Relaxed structures from a DFT study of a free-standing (100) film of 5 cation layers cut from monoclinic (P21/c) HfO2; bare

They can include metastable forms, forms that only their symmetry keeps from distorting, and reference structures, such as a clean host or a free molecule. Many lattices were held, and may come from another functional. Learned potentials proposed many of the starting structures, and made any amorphous part.

A film (10 Hf and 20 O atoms), relaxed in r2SCAN+rVV10:
30
Lattice="5.1829 0 0 0 5.2489 0 0 0 25.9" pbc="T T F"
O 0.902 1.226 7.024
O 1.671 3.851 7.023
Hf 2.223 0.207 8.043
Hf 0.351 2.832 8.042
O 3.808 1.512 8.792
O 3.947 4.136 8.791
O 1.321 1.66 9.477
O 1.252 4.283 9.476
Hf 4.917 0.308 10.228
Hf 2.84 2.93 10.232
O 4.367 2.091 11.244
O 3.389 4.714 11.237
O 0.787 0.239 12.003
O 1.784 2.865 12.013
Hf 0.223 2.025 13.021
Hf 2.354 4.657 13.009
O 3.84 0.702 13.801
O 3.919 3.336 13.843
O 1.389 0.805 14.384
O 1.213 3.431 14.432
Hf 2.835 2.142 15.227
Hf 4.925 4.764 15.209
O 4.634 1.482 15.965
O 3.18 4.113 16.158
O 0.516 4.831 17.147
O 2.609 1.917 17.276
Hf 4.42 1.066 17.953
Hf 1.967 3.729 17.952
O 0.396 2.455 18.675
O 3.206 4.922 18.877

A film (10 Hf and 20 O atoms), relaxed in r2SCAN+rVV10:
30
Lattice="5.1829 0 0 0 5.2489 0 0 0 25.9" pbc="T T F"
O 0.944 1.184 7.014
O 1.712 3.807 7.015
Hf 2.264 0.164 8.034
Hf 0.392 2.787 8.036
O 3.851 1.467 8.781
O 3.989 4.093 8.786
O 1.364 1.615 9.468
O 1.294 4.241 9.468
Hf 4.956 0.26 10.22
Hf 2.88 2.888 10.225
O 4.412 2.045 11.226
O 3.436 4.668 11.242
O 0.835 0.191 12.001
O 1.831 2.823 12
Hf 0.266 1.977 12.998
Hf 2.395 4.613 13.018
O 3.866 0.676 13.802
O 3.971 3.279 13.836
O 1.383 0.77 14.415
O 1.247 3.368 14.398
Hf 4.961 4.683 15.182
Hf 2.86 2.109 15.263
O 3.191 4.06 16.092
O 4.463 1.22 16.166
O 2.174 1.552 17.197
O 0.196 4.216 17.234
Hf 3.678 0.164 17.867
Hf 1.083 2.807 18.256
O 4.866 1.478 18.881
O 2.512 4.096 18.886

A film (10 Hf and 20 O atoms), relaxed in r2SCAN+rVV10:
30
Lattice="5.1829 0 0 0 5.2489 0 0 0 25.7" pbc="T T F"
O 0.904 1.186 7.019
O 1.68 3.81 7.02
Hf 2.23 0.169 8.035
Hf 0.353 2.794 8.035
O 3.813 1.472 8.788
O 3.954 4.097 8.788
O 1.323 1.624 9.469
O 1.261 4.248 9.47
Hf 4.931 0.269 10.227
Hf 2.835 2.894 10.226
O 4.361 2.048 11.235
O 3.406 4.672 11.236
O 0.802 0.214 12.004
O 1.781 2.839 12.004
Hf 0.191 2.005 13.005
Hf 2.392 4.629 13.005
O 3.844 0.661 13.857
O 3.921 3.285 13.857
O 1.341 0.803 14.4
O 1.242 3.427 14.4
Hf 2.719 2.114 15.272
Hf 5.047 4.739 15.272
O 4.397 1.367 16.132
O 3.369 3.992 16.132
O 1.762 2.142 17.128
O 0.82 4.765 17.128
Hf 5.092 1.297 17.944
Hf 2.676 3.921 17.944
O 3.564 0.243 18.681
O 4.202 2.867 18.681
